Relaxed surfaces of Ba7Bi3O2 (I4/mmm)

Miller indices refer to the conventional cell with roughly a = 5.4 Å, c = 29.9 Å. A slab's termination, or an adsorbate's site, needn't be the most stable one. Unless it was free, the lattice is the bulk crystal's, which may come from another functional.

A (001) slab with OH added as an adsorbate (Ba7Bi3HO3), relaxed in RPBE with the first 8 atoms held:
14
Lattice="5.4124 0 0 0 5.4124 0 0 0 28.6566" pbc="T T F"
Ba 0 0 6.416
Bi 2.706 2.706 6.884
O 0 0 8.986
Ba 2.706 0 9.402
Ba 0 2.706 9.402
Bi 2.706 2.706 12.211
Ba 0 0 13.035
Ba 2.706 2.706 15.812
Bi 5.412 0 16.482
O 2.7 2.711 18.721
Ba 0.005 2.702 19.053
Ba 2.709 5.407 19.052
O 0 5.409 20.266
H 0.006 0 21.241
